Relaxed surfaces of HfW4O12 (I4/mmm)

Miller indices refer to the conventional cell with roughly a = 7.8 Å, c = 7.4 Å. A slab's termination, or an adsorbate's site, needn't be the most stable one. Unless it was free, the lattice is the bulk crystal's, which may come from another functional.

A (211) slab (6 Hf, 72 O and 24 W atoms, net moment 2 μB), relaxed in r2SCAN+U with the first 38 atoms held:
102
Lattice="10.5879 0 0 0.6093 13.077 0 0 0 24.335" pbc="T T F"
W 2.952 3.139 10.612
W 8.246 3.139 10.612
W 3.256 9.677 10.612
W 8.55 9.677 10.612
O 10.486 0.246 10.886
O 10.79 6.784 10.886
O 4.703 3.984 11.061
O 5.008 10.523 11.061
O 1.995 4.665 11.228
O 2.3 11.203 11.228
O 9.997 3.826 11.279
O 10.302 10.365 11.279
O 7.289 4.193 11.875
O 7.594 10.732 11.875
O 8.696 1.779 12.002
O 9 8.317 12.002
Hf 0.305 2.006 12.167
W 0.457 5.275 12.167
W 5.751 5.275 12.167
Hf 0.609 8.544 12.167
W 0.762 11.813 12.167
W 6.056 11.813 12.167
O 2.502 2.233 12.333
O 2.806 8.771 12.333
O 4.213 6.356 12.46
O 4.517 12.895 12.46
O 1.2 0.185 13.056
O 9.507 5.885 13.107
O 1.504 6.724 13.056
O 9.811 12.424 13.107
O 6.494 0.027 13.274
O 6.798 6.565 13.274
O 0.711 3.765 13.449
O 1.016 10.304 13.449
W 2.952 0.872 13.723
W 8.246 0.872 13.723
W 3.256 7.411 13.723
W 8.55 7.411 13.723
O 1.109 1.299 7.652
O 1.744 7.646 7.73
W 2.501 5.765 8.031
O 5.687 9.237 8.019
O 5.441 12.893 8.02
O 7.273 0.569 8.148
O 6.697 6.486 8.101
O 5.504 2.724 8.179
O 4.351 6.33 8.228
W 8.832 12.172 8.39
O 10.614 12.374 8.397
O 0.614 5.685 8.602
O 3.348 4.126 8.9
Hf 5.446 4.719 8.998
W 5.814 7.733 9.024
O 3.549 10.694 8.976
O 7.76 10.783 9.016
Hf 5.427 11.11 9
W 0.184 1.064 9.056
W 5.519 1.184 9.106
W 0.517 7.506 9.075
O 9.329 2.248 9.288
O 9.586 8.695 9.335
O 7.489 4.169 9.351
O 3.936 1.608 9.987
O 4.213 8.17 10.029
O 1.226 2.284 10.202
O 7.002 8.551 10.152
O 1.489 8.828 10.177
O 6.76 1.901 10.34
O 6.24 12.594 10.342
O 5.872 6.125 10.418
O 5.873 10.928 13.943
O 4.405 2.028 14.017
O 5.579 4.478 14.01
O 10 1.7 14.086
O 4.804 8.477 14.096
O 10.341 8.257 14.16
O 7.316 2.29 14.436
O 7.645 8.907 14.373
O 1.86 1.741 15.048
O 4.262 12.832 14.983
O 2.249 8.519 15.072
W 0.72 9.564 15.208
W 5.656 2.849 15.318
W 0.414 2.944 15.276
Hf 6.419 5.959 15.327
O 3.953 6.29 15.305
O 8.294 6.349 15.346
W 5.86 9.34 15.328
Hf 6.3 12.478 15.253
O 8.552 12.752 15.411
O 11.051 11.308 15.824
O 1.245 4.639 16.03
W 3.026 4.856 16.015
O 5.684 1.205 16.169
W 9.071 11.114 16.229
O 3.911 3.357 16.321
O 6.39 4.23 16.344
O 6.091 7.796 16.27
O 4.685 10.192 16.257
O 7.098 10.86 16.291
O 9.718 9.39 16.418
O 9.976 2.719 16.611

A (211) slab (6 Hf, 72 O and 24 W atoms), relaxed in r2SCAN+U with the first 38 atoms held:
102
Lattice="10.5879 0 0 0.6093 13.077 0 0 0 24.335" pbc="T T F"
W 2.952 3.139 9.376
W 8.246 3.139 9.376
W 3.256 9.677 9.376
W 8.55 9.677 9.376
O 10.486 0.246 9.65
O 10.79 6.784 9.65
O 4.703 3.984 9.825
O 5.008 10.523 9.825
O 9.997 3.826 10.042
O 1.995 4.665 9.992
O 10.302 10.365 10.042
O 2.3 11.203 9.992
O 7.289 4.193 10.639
O 7.594 10.732 10.639
O 8.696 1.779 10.766
O 9 8.317 10.766
Hf 0.305 2.006 10.931
W 0.457 5.275 10.931
W 5.751 5.275 10.931
Hf 0.609 8.544 10.931
W 0.762 11.813 10.931
W 6.056 11.813 10.931
O 2.502 2.233 11.097
O 2.806 8.771 11.097
O 4.213 6.356 11.224
O 4.517 12.895 11.224
O 1.2 0.185 11.82
O 1.504 6.724 11.82
O 9.507 5.885 11.871
O 9.811 12.424 11.871
O 6.494 0.027 12.038
O 6.798 6.565 12.038
O 0.711 3.765 12.213
O 1.016 10.304 12.213
W 2.952 0.872 12.487
W 8.246 0.872 12.487
W 3.256 7.411 12.487
W 8.55 7.411 12.487
O 1.141 1.249 6.441
O 1.695 7.58 6.481
O 7.26 0.626 6.806
O 6.551 6.418 6.801
O 5.696 9.235 6.805
O 5.445 12.877 6.759
O 5.497 2.732 6.93
W 2.471 5.68 6.869
O 4.199 6.354 6.957
W 8.804 12.233 7.069
O 10.59 12.365 7.129
O 0.717 5.575 7.448
O 3.326 4.074 7.608
Hf 5.484 4.709 7.726
O 3.548 10.669 7.738
W 0.178 1.051 7.829
W 5.802 7.725 7.809
O 7.818 10.817 7.809
Hf 5.429 11.123 7.761
W 5.507 1.179 7.861
W 0.525 7.536 7.875
O 9.319 2.257 8.05
O 9.62 8.68 8.047
O 7.47 4.173 8.102
O 3.921 1.605 8.715
O 4.232 8.146 8.791
O 7.072 8.486 8.858
O 1.492 8.84 8.899
O 1.222 2.295 8.956
O 6.759 1.893 9.071
O 5.849 6.124 9.142
O 6.237 12.599 9.069
O 5.953 10.965 12.668
O 10.01 1.704 12.846
O 4.38 2.06 12.755
O 5.583 4.481 12.753
O 10.32 8.296 12.878
O 4.751 8.629 12.969
O 7.565 8.912 13.029
O 7.319 2.321 13.156
O 4.285 12.855 13.725
O 1.855 1.753 13.816
W 0.765 9.522 13.974
W 5.656 2.823 14.053
W 0.407 2.943 14.051
Hf 6.381 5.953 14.09
O 4.017 6.307 14.076
O 8.268 6.422 14.117
O 2.227 8.512 14.09
W 5.989 9.351 14.065
Hf 6.311 12.349 14.143
O 8.534 12.885 14.221
O 11.116 11.432 14.541
O 1.217 4.684 14.748
W 2.996 4.9 14.76
O 5.656 1.202 14.893
O 7.513 10.698 14.88
O 3.94 3.432 15.038
O 5.17 10.658 15.009
W 9.314 11.282 14.989
O 6.426 4.23 15.068
O 6.106 7.852 15.058
O 9.905 9.475 15.263
O 9.99 2.705 15.398

A (211) slab (6 Hf, 72 O and 24 W atoms), relaxed in r2SCAN+U with the first 30 atoms held:
102
Lattice="10.5879 0 0 0.6093 13.077 0 0 0 24.335" pbc="T T F"
O 1.141 1.249 6.439
O 1.695 7.58 6.479
O 7.26 0.626 6.804
O 6.551 6.418 6.799
O 5.696 9.235 6.803
O 5.445 12.877 6.757
O 5.497 2.732 6.928
W 2.471 5.68 6.867
O 4.199 6.354 6.955
W 8.804 12.233 7.067
O 10.59 12.365 7.127
O 0.717 5.575 7.446
O 3.326 4.074 7.606
Hf 5.484 4.709 7.724
O 3.548 10.669 7.737
W 0.178 1.051 7.827
W 5.802 7.725 7.807
O 7.818 10.817 7.807
Hf 5.429 11.123 7.759
W 5.507 1.179 7.859
W 0.525 7.536 7.873
O 9.319 2.257 8.048
O 9.62 8.68 8.045
O 7.47 4.173 8.1
O 3.921 1.605 8.714
O 4.232 8.146 8.789
O 7.072 8.486 8.856
O 1.492 8.84 8.897
O 1.222 2.295 8.954
O 6.759 1.893 9.069
O 6.226 12.62 9.075
O 5.84 6.113 9.205
W 8.258 3.147 9.334
W 3.254 9.673 9.35
W 2.955 3.16 9.394
W 8.556 9.629 9.446
O 0.131 0.143 9.602
O 10.8 6.8 9.644
O 4.768 3.98 9.665
O 9.808 4.108 9.801
O 5.069 10.528 9.761
O 2.01 4.634 10.009
O 10.349 10.343 10.025
O 2.377 11.115 10.148
O 7.66 10.813 10.472
O 7.265 4.135 10.686
O 8.849 1.828 10.766
O 9.05 8.327 10.766
W 0.368 5.265 10.897
W 5.998 11.892 10.929
Hf 0.448 1.747 10.976
W 5.74 5.201 10.986
Hf 0.605 8.455 10.98
W 0.774 11.743 10.974
O 2.499 2.215 11.108
O 2.74 8.652 11.12
O 4.562 12.955 11.212
O 4.193 6.178 11.415
O 9.435 5.883 11.769
O 9.835 12.415 11.754
O 1.346 0.104 11.881
O 1.471 6.576 11.863
O 0.431 3.675 12.105
O 6.747 6.511 12.17
O 0.978 10.213 12.229
O 7.088 13.068 12.187
W 8.254 0.931 12.485
W 3.25 7.421 12.515
W 8.521 7.376 12.571
O 5.996 10.948 12.636
W 3.069 0.968 12.66
O 4.467 2.094 12.797
O 10.082 1.512 12.915
O 5.626 4.425 12.885
O 10.323 8.199 12.946
O 4.759 8.641 12.976
O 7.597 8.923 13.005
O 7.403 2.358 13.172
O 4.377 12.868 13.793
O 1.928 1.855 13.865
W 0.333 2.967 13.961
W 6.005 9.366 14.038
W 0.778 9.461 14
O 2.261 8.48 14.125
Hf 6.432 12.345 14.124
W 5.752 2.874 14.19
Hf 6.383 5.957 14.181
O 4.07 6.317 14.178
O 8.304 6.408 14.178
O 8.645 12.9 14.202
O 0.603 11.387 14.548
O 1.293 4.669 14.577
W 3.057 4.871 14.75
O 5.765 1.203 14.916
O 7.585 10.717 14.861
O 5.225 10.667 15.001
W 9.389 11.289 14.984
O 4.038 3.427 15.138
O 6.154 7.888 15.065
O 9.807 2.976 15.235
O 6.531 4.256 15.203
O 9.926 9.47 15.295

A (211) slab with H added as an adsorbate (1 H, 6 Hf, 72 O and 24 W atoms, net moment 1 μB), relaxed in r2SCAN+U with the first 30 atoms held:
103
Lattice="10.5879 0 0 0.6093 13.077 0 0 0 24.335" pbc="T T F"
O 1.141 1.249 6.439
O 1.695 7.58 6.479
O 7.26 0.626 6.804
O 6.551 6.418 6.799
O 5.696 9.235 6.803
O 5.445 12.877 6.757
O 5.497 2.732 6.928
W 2.471 5.68 6.867
O 4.199 6.354 6.955
W 8.804 12.233 7.067
O 10.59 12.365 7.127
O 0.717 5.575 7.446
O 3.326 4.074 7.606
Hf 5.484 4.709 7.724
O 3.548 10.669 7.737
W 0.178 1.051 7.827
W 5.802 7.725 7.807
O 7.818 10.817 7.807
Hf 5.429 11.123 7.759
W 5.507 1.179 7.859
W 0.525 7.536 7.873
O 9.319 2.257 8.048
O 9.62 8.68 8.045
O 7.47 4.173 8.1
O 3.921 1.605 8.714
O 4.232 8.146 8.789
O 7.072 8.486 8.856
O 1.492 8.84 8.897
O 1.222 2.295 8.954
O 6.759 1.893 9.069
O 6.217 12.617 9.077
O 5.84 6.116 9.206
W 8.258 3.146 9.336
W 3.254 9.669 9.345
W 2.952 3.153 9.38
W 8.55 9.633 9.453
O 0.134 0.15 9.607
O 4.77 3.982 9.659
O 10.809 6.799 9.65
O 9.81 4.097 9.822
O 5.064 10.516 9.755
O 2.023 4.648 9.988
O 10.346 10.349 10.029
O 2.377 11.122 10.15
O 7.651 10.809 10.472
O 7.258 4.134 10.689
O 8.85 1.818 10.762
O 9.048 8.323 10.77
W 0.399 5.246 10.9
W 5.96 11.894 10.93
Hf 0.444 1.77 11.02
O 2.527 2.182 11.05
W 5.731 5.2 10.98
Hf 0.6 8.458 10.975
W 0.785 11.753 10.965
O 2.738 8.657 11.118
O 4.53 12.933 11.215
O 4.195 6.186 11.416
O 9.461 5.869 11.8
O 9.837 12.425 11.767
O 1.309 0.122 11.911
O 1.473 6.577 11.873
O 0.553 3.653 12.068
O 6.755 6.495 12.178
O 0.974 10.221 12.227
O 7.058 13.055 12.184
W 8.227 0.903 12.462
W 3.241 7.425 12.517
W 8.533 7.36 12.567
O 5.98 10.932 12.635
W 3.034 1.033 12.665
O 4.481 2.106 12.767
O 5.6 4.431 12.891
O 10.325 8.202 12.945
O 9.997 1.597 12.981
O 4.766 8.621 12.97
O 7.597 8.896 13.025
O 7.353 2.346 13.111
O 1.899 2.038 13.673
O 4.34 12.925 13.821
W 10.72 3.13 13.982
W 5.998 9.357 14.04
W 0.766 9.475 13.996
O 2.256 8.503 14.121
Hf 6.369 12.338 14.115
W 5.746 2.859 14.151
Hf 6.378 5.958 14.176
O 4.023 6.312 14.177
O 8.287 6.409 14.197
O 8.604 12.901 14.198
O 0.566 11.401 14.538
O 1.216 4.68 14.691
W 3.003 4.873 14.751
O 5.754 1.217 14.915
O 7.548 10.715 14.86
O 5.189 10.658 14.988
W 9.352 11.29 14.973
O 9.293 3.418 15.064
O 4.085 3.502 15.134
O 6.131 7.876 15.073
H 8.373 3.767 15.173
O 6.683 4.218 15.154
O 9.902 9.476 15.283

A (211) slab with H added as an adsorbate (1 H, 6 Hf, 72 O and 24 W atoms, net moment 1 μB), relaxed in r2SCAN+U with the first 30 atoms held:
103
Lattice="10.5879 0 0 0.6093 13.077 0 0 0 24.335" pbc="T T F"
O 1.141 1.249 6.439
O 1.695 7.58 6.479
O 7.26 0.626 6.804
O 6.551 6.418 6.799
O 5.696 9.235 6.803
O 5.445 12.877 6.757
O 5.497 2.732 6.928
W 2.471 5.68 6.867
O 4.199 6.354 6.955
W 8.804 12.233 7.067
O 10.59 12.365 7.127
O 0.717 5.575 7.446
O 3.326 4.074 7.606
Hf 5.484 4.709 7.724
O 3.548 10.669 7.737
W 0.178 1.051 7.827
W 5.802 7.725 7.807
O 7.818 10.817 7.807
Hf 5.429 11.123 7.759
W 5.507 1.179 7.859
W 0.525 7.536 7.873
O 9.319 2.257 8.048
O 9.62 8.68 8.045
O 7.47 4.173 8.1
O 3.921 1.605 8.714
O 4.232 8.146 8.789
O 7.072 8.486 8.856
O 1.492 8.84 8.897
O 1.222 2.295 8.954
O 6.759 1.893 9.069
O 6.218 12.625 9.079
O 5.845 6.109 9.207
W 8.259 3.132 9.326
W 2.95 3.148 9.395
W 3.262 9.682 9.35
W 8.577 9.667 9.409
O 0.151 0.154 9.589
O 10.8 6.762 9.626
O 4.774 3.978 9.67
O 9.817 4.076 9.795
O 5.061 10.529 9.758
O 10.248 10.605 9.785
O 2.016 4.631 9.999
O 2.369 11.107 10.161
O 7.63 10.806 10.479
O 7.278 4.127 10.693
O 8.85 1.823 10.768
O 9.173 8.458 10.791
W 0.358 5.208 10.895
W 0.717 11.728 10.891
W 6.019 11.87 10.942
Hf 0.456 1.713 11
W 5.756 5.181 10.972
Hf 0.709 8.272 11.02
O 2.502 2.196 11.104
O 2.794 8.661 11.134
O 4.56 12.929 11.232
O 4.249 6.212 11.433
O 9.816 12.427 11.746
O 9.502 5.855 11.783
O 1.351 0.078 11.895
O 1.527 6.554 11.862
O 0.447 3.622 12.105
O 0.831 10.135 12.099
O 6.842 6.449 12.205
O 7.084 13.063 12.2
W 8.242 0.926 12.481
W 3.303 7.439 12.533
W 8.571 7.433 12.498
W 3.062 0.925 12.653
O 5.986 10.955 12.669
O 4.459 2.073 12.802
O 10.071 1.488 12.934
O 5.57 4.422 12.866
O 10.388 8.093 13.003
O 4.834 8.602 12.991
O 7.615 8.979 13.097
O 7.38 2.366 13.156
O 4.373 12.862 13.823
O 1.924 1.839 13.866
W 0.796 9.476 13.929
W 0.332 2.936 13.963
O 2.324 8.577 14.099
W 6.054 9.359 14.076
W 5.728 2.86 14.169
Hf 6.275 5.971 14.152
O 4.072 6.309 14.211
Hf 6.423 12.336 14.156
O 8.643 12.92 14.211
O 8.306 6.395 14.322
O 0.605 11.406 14.424
O 1.278 4.674 14.557
W 3.038 4.845 14.762
O 5.768 1.215 14.931
O 7.619 10.738 14.923
O 5.273 10.684 15.036
W 9.414 11.316 14.964
O 4.008 3.399 15.141
H 8.707 6.813 15.092
O 6.153 7.869 15.116
O 6.473 4.297 15.175
O 9.817 2.973 15.252
O 9.983 9.485 15.268

A (211) slab with H added as an adsorbate (1 H, 6 Hf, 72 O and 24 W atoms, net moment 1 μB), relaxed in r2SCAN+U with the first 30 atoms held:
103
Lattice="10.5879 0 0 0.6093 13.077 0 0 0 24.335" pbc="T T F"
O 1.141 1.249 6.439
O 1.695 7.58 6.479
O 7.26 0.626 6.804
O 6.551 6.418 6.799
O 5.696 9.235 6.803
O 5.445 12.877 6.757
O 5.497 2.732 6.928
W 2.471 5.68 6.867
O 4.199 6.354 6.955
W 8.804 12.233 7.067
O 10.59 12.365 7.127
O 0.717 5.575 7.446
O 3.326 4.074 7.606
Hf 5.484 4.709 7.724
O 3.548 10.669 7.737
W 0.178 1.051 7.827
W 5.802 7.725 7.807
O 7.818 10.817 7.807
Hf 5.429 11.123 7.759
W 5.507 1.179 7.859
W 0.525 7.536 7.873
O 9.319 2.257 8.048
O 9.62 8.68 8.045
O 7.47 4.173 8.1
O 3.921 1.605 8.714
O 4.232 8.146 8.789
O 7.072 8.486 8.856
O 1.492 8.84 8.897
O 1.222 2.295 8.954
O 6.759 1.893 9.069
O 6.22 12.617 9.075
O 5.851 6.118 9.206
W 8.268 3.161 9.339
W 3.25 9.665 9.349
W 2.958 3.179 9.388
W 8.506 9.654 9.434
O 0.137 0.158 9.605
O 4.783 3.977 9.642
O 10.86 6.841 9.721
O 9.821 4.15 9.831
O 5.058 10.529 9.763
O 2.028 4.618 9.971
O 10.325 10.404 10.007
O 2.36 11.078 10.156
O 7.646 10.842 10.474
O 7.266 4.117 10.689
O 9.012 8.364 10.741
O 8.849 1.841 10.764
Hf 0.508 8.678 10.866
W 5.976 11.906 10.931
Hf 0.456 1.799 10.963
W 5.741 5.192 10.985
W 0.411 5.289 10.973
W 0.783 11.816 10.999
O 2.498 2.227 11.128
O 2.627 8.53 11.127
O 4.536 12.964 11.212
O 4.198 6.164 11.405
O 9.808 12.407 11.746
O 1.329 0.121 11.88
O 9.415 5.876 11.886
O 1.566 6.237 12.026
O 0.383 3.655 12.14
O 6.46 -0.001 12.187
O 6.725 6.441 12.209
O 1.033 10.304 12.244
W 8.24 0.93 12.48
W 3.228 7.364 12.532
W 8.56 7.385 12.542
O 5.983 10.948 12.625
W 3.068 0.987 12.669
O 4.472 2.088 12.81
O 10.429 8.253 12.82
O 10.067 1.488 12.92
O 5.576 4.388 12.878
O 4.723 8.632 12.946
O 7.571 8.906 13.052
O 7.401 2.363 13.169
O 4.367 12.872 13.796
O 1.918 1.858 13.875
W 0.294 2.938 13.975
W 5.975 9.351 14.014
W 0.817 9.461 13.973
Hf 6.296 5.984 14.137
O 2.274 8.448 14.143
Hf 6.416 12.332 14.128
W 5.76 2.873 14.195
O 4.067 6.258 14.196
O 8.64 12.883 14.189
O 8.294 6.415 14.38
O 0.599 11.374 14.588
O 1.286 4.614 14.653
W 3.052 4.808 14.804
O 5.777 1.197 14.915
O 7.57 10.704 14.867
O 5.21 10.67 14.978
W 9.376 11.265 14.964
H 8.889 6.581 15.115
O 6.078 7.883 15.07
O 9.742 2.976 15.231
O 4.04 3.375 15.187
O 6.507 4.289 15.185
O 9.917 9.416 15.213

A (211) slab with H added as an adsorbate (1 H, 6 Hf, 72 O and 24 W atoms, net moment 1 μB), relaxed in r2SCAN+U with the first 30 atoms held:
103
Lattice="10.5879 0 0 0.6093 13.077 0 0 0 24.335" pbc="T T F"
O 1.141 1.249 6.439
O 1.695 7.58 6.479
O 7.26 0.626 6.804
O 6.551 6.418 6.799
O 5.696 9.235 6.803
O 5.445 12.877 6.757
O 5.497 2.732 6.928
W 2.471 5.68 6.867
O 4.199 6.354 6.955
W 8.804 12.233 7.067
O 10.59 12.365 7.127
O 0.717 5.575 7.446
O 3.326 4.074 7.606
Hf 5.484 4.709 7.724
O 3.548 10.669 7.737
W 0.178 1.051 7.827
W 5.802 7.725 7.807
O 7.818 10.817 7.807
Hf 5.429 11.123 7.759
W 5.507 1.179 7.859
W 0.525 7.536 7.873
O 9.319 2.257 8.048
O 9.62 8.68 8.045
O 7.47 4.173 8.1
O 3.921 1.605 8.714
O 4.232 8.146 8.789
O 7.072 8.486 8.856
O 1.492 8.84 8.897
O 1.222 2.295 8.954
O 6.759 1.893 9.069
O 6.209 12.617 9.086
O 5.853 6.112 9.196
W 8.253 3.158 9.346
W 2.953 3.156 9.386
W 3.253 9.655 9.359
W 8.558 9.621 9.456
O 0.104 0.154 9.612
O 4.763 3.986 9.662
O 10.86 6.8 9.658
O 9.832 4.072 9.829
O 5.063 10.513 9.77
O 2.021 4.641 10.028
O 10.346 10.337 10.06
O 2.366 11.145 10.129
O 7.643 10.795 10.49
O 7.262 4.128 10.679
O 9.052 8.29 10.723
O 8.835 1.813 10.775
W 0.39 5.267 10.916
W 5.979 11.865 10.935
Hf 0.422 1.768 10.975
W 5.719 5.222 10.98
Hf 0.672 8.469 10.972
W 0.796 11.746 10.974
O 2.498 2.224 11.107
O 2.741 8.65 11.066
O 4.556 12.952 11.22
O 4.212 6.199 11.417
O 9.463 5.872 11.754
O 9.838 12.403 11.785
O 1.337 0.126 11.883
O 1.471 6.626 11.945
O 0.45 3.674 12.12
O 6.748 6.494 12.15
O 7.081 13.045 12.191
O 1.025 10.241 12.268
W 8.266 0.903 12.478
W 8.51 7.379 12.524
W 3.058 0.992 12.643
W 3.261 7.412 12.602
O 5.916 10.938 12.672
O 4.473 2.089 12.802
O 10.074 1.525 12.922
O 5.659 4.404 12.889
O 10.286 8.241 12.898
O 7.555 8.907 12.91
O 4.71 8.562 13.056
O 7.4 2.314 13.193
O 4.336 12.872 13.797
O 1.932 1.864 13.869
W 0.338 2.974 13.974
W 0.711 9.451 14.001
O 8.325 6.408 14.134
W 6.075 9.345 14.069
Hf 6.406 12.397 14.099
W 5.761 2.879 14.197
Hf 6.406 5.934 14.171
O 2.171 8.464 14.212
O 8.609 12.86 14.225
O 4.142 6.278 14.278
O 1.321 4.652 14.593
O 0.531 11.36 14.633
W 3.082 4.872 14.821
H 4.156 10.971 14.774
O 5.745 1.207 14.937
O 7.437 10.73 14.904
W 9.31 11.254 15.007
O 6.233 7.884 15.085
O 5.052 10.767 15.073
O 9.811 2.988 15.249
O 4.057 3.41 15.173
O 6.559 4.249 15.211
O 9.787 9.432 15.247

A (211) slab with H added as an adsorbate (1 H, 6 Hf, 72 O and 24 W atoms, net moment 1 μB), relaxed in r2SCAN+U with the first 30 atoms held:
103
Lattice="10.5879 0 0 0.6093 13.077 0 0 0 24.335" pbc="T T F"
O 1.141 1.249 6.439
O 1.695 7.58 6.479
O 7.26 0.626 6.804
O 6.551 6.418 6.799
O 5.696 9.235 6.803
O 5.445 12.877 6.757
O 5.497 2.732 6.928
W 2.471 5.68 6.867
O 4.199 6.354 6.955
W 8.804 12.233 7.067
O 10.59 12.365 7.127
O 0.717 5.575 7.446
O 3.326 4.074 7.606
Hf 5.484 4.709 7.724
O 3.548 10.669 7.737
W 0.178 1.051 7.827
W 5.802 7.725 7.807
O 7.818 10.817 7.807
Hf 5.429 11.123 7.759
W 5.507 1.179 7.859
W 0.525 7.536 7.873
O 9.319 2.257 8.048
O 9.62 8.68 8.045
O 7.47 4.173 8.1
O 3.921 1.605 8.714
O 4.232 8.146 8.789
O 7.072 8.486 8.856
O 1.492 8.84 8.897
O 1.222 2.295 8.954
O 6.759 1.893 9.069
O 6.228 12.62 9.075
O 5.836 6.117 9.209
W 8.264 3.146 9.332
W 2.952 3.161 9.396
W 8.556 9.629 9.447
W 3.254 9.68 9.352
O 0.125 0.141 9.601
O 10.812 6.8 9.647
O 4.769 3.982 9.665
O 9.811 4.097 9.801
O 5.069 10.53 9.761
O 2.006 4.632 10.009
O 10.348 10.337 10.033
O 2.37 11.111 10.149
O 7.658 10.81 10.474
O 7.266 4.139 10.687
O 8.841 1.829 10.768
O 9.054 8.319 10.759
W 0.365 5.269 10.908
W 5.996 11.897 10.931
Hf 0.44 1.748 10.972
W 5.75 5.201 10.982
Hf 0.617 8.455 10.976
W 0.761 11.747 10.985
O 2.491 2.213 11.106
O 2.75 8.652 11.122
O 4.56 12.958 11.209
O 4.185 6.156 11.445
O 9.445 5.881 11.763
O 9.832 12.417 11.762
O 1.341 0.106 11.88
O 1.479 6.581 11.873
O 0.435 3.668 12.107
O 6.754 6.52 12.158
O 0.989 10.213 12.237
O 7.083 13.071 12.193
W 8.238 0.957 12.497
W 3.262 7.427 12.518
W 8.519 7.398 12.565
O 5.99 10.96 12.642
W 3.058 0.97 12.663
O 4.443 2.108 12.792
O 10.073 1.509 12.917
O 5.64 4.429 12.88
O 10.325 8.204 12.939
O 4.75 8.659 12.993
O 7.597 8.943 12.98
O 7.374 2.368 13.169
O 4.378 12.868 13.789
O 1.926 1.841 13.877
W 0.333 2.959 13.958
W 6.013 9.382 14.04
W 0.783 9.452 14.004
O 2.252 8.441 14.146
Hf 6.427 12.364 14.128
W 5.699 2.907 14.198
Hf 6.409 5.954 14.178
O 4.142 6.32 14.207
O 8.336 6.423 14.161
O 8.638 12.923 14.214
O 1.378 4.587 14.578
O 0.614 11.382 14.555
O 7.59 10.729 14.846
O 5.733 1.235 14.92
W 3.028 5.087 15.021
O 5.232 10.675 15.013
W 9.394 11.304 14.969
O 4.036 3.575 15.073
O 6.193 7.903 15.058
O 9.789 3.022 15.216
O 6.54 4.277 15.209
O 9.917 9.472 15.274
H 2.841 5.707 16.583

A (211) slab with H added as an adsorbate (1 H, 6 Hf, 72 O and 24 W atoms, net moment 1 μB), relaxed in r2SCAN+U with the first 30 atoms held:
103
Lattice="10.5879 0 0 0.6093 13.077 0 0 0 24.335" pbc="T T F"
O 1.141 1.249 6.439
O 1.695 7.58 6.479
O 7.26 0.626 6.804
O 6.551 6.418 6.799
O 5.696 9.235 6.803
O 5.445 12.877 6.757
O 5.497 2.732 6.928
W 2.471 5.68 6.867
O 4.199 6.354 6.955
W 8.804 12.233 7.067
O 10.59 12.365 7.127
O 0.717 5.575 7.446
O 3.326 4.074 7.606
Hf 5.484 4.709 7.724
O 3.548 10.669 7.737
W 0.178 1.051 7.827
W 5.802 7.725 7.807
O 7.818 10.817 7.807
Hf 5.429 11.123 7.759
W 5.507 1.179 7.859
W 0.525 7.536 7.873
O 9.319 2.257 8.048
O 9.62 8.68 8.045
O 7.47 4.173 8.1
O 3.921 1.605 8.714
O 4.232 8.146 8.789
O 7.072 8.486 8.856
O 1.492 8.84 8.897
O 1.222 2.295 8.954
O 6.759 1.893 9.069
O 6.228 12.617 9.069
O 5.846 6.115 9.205
W 8.272 3.161 9.338
W 3.249 9.664 9.35
W 2.956 3.172 9.388
W 8.511 9.655 9.43
O 0.155 0.143 9.606
O 4.786 3.973 9.653
O 10.861 6.844 9.71
O 9.824 4.165 9.807
O 5.058 10.533 9.761
O 2.039 4.623 9.973
O 10.333 10.379 10.022
O 2.367 11.062 10.185
O 7.645 10.832 10.468
O 7.272 4.132 10.686
O 8.996 8.343 10.733
O 8.857 1.85 10.753
W 0.414 5.278 10.947
Hf 0.508 8.659 10.882
W 5.969 11.921 10.925
Hf 0.453 1.772 10.974
W 5.738 5.185 10.989
W 0.786 11.8 11.02
O 2.493 2.223 11.122
O 2.612 8.535 11.127
O 4.535 12.986 11.196
O 4.202 6.166 11.401
O 9.817 12.421 11.728
O 9.401 5.89 11.818
O 1.336 0.107 11.895
O 1.541 6.265 12.01
O 0.378 3.656 12.123
O 6.453 0.015 12.167
O 6.742 6.48 12.182
O 0.979 10.283 12.297
W 8.23 0.944 12.489
W 8.512 7.349 12.518
W 3.224 7.359 12.528
O 5.974 10.961 12.607
W 3.081 1.003 12.669
O 4.476 2.117 12.805
O 10.07 1.487 12.919
O 5.618 4.423 12.893
O 10.327 8.207 12.857
O 4.71 8.639 12.938
O 7.549 8.903 12.973
O 7.411 2.398 13.156
O 4.391 12.888 13.785
O 1.924 1.866 13.868
W 0.298 2.947 13.973
W 0.755 9.4 14.008
W 5.974 9.365 13.988
O 2.246 8.434 14.099
Hf 6.444 12.334 14.119
O 8.621 12.909 14.148
W 5.773 2.887 14.199
Hf 6.369 5.982 14.196
O 4.055 6.288 14.189
O 8.256 6.55 14.249
O 1.295 4.62 14.625
W 3.059 4.83 14.782
O 7.598 10.669 14.796
O 5.788 1.208 14.902
O 0.652 11.155 14.883
W 9.382 11.288 14.935
O 5.233 10.685 14.967
O 6.096 7.914 15.058
O 9.769 2.957 15.245
O 4.06 3.405 15.177
O 6.544 4.279 15.211
H 9.275 8.492 15.297
O 9.931 9.195 15.434
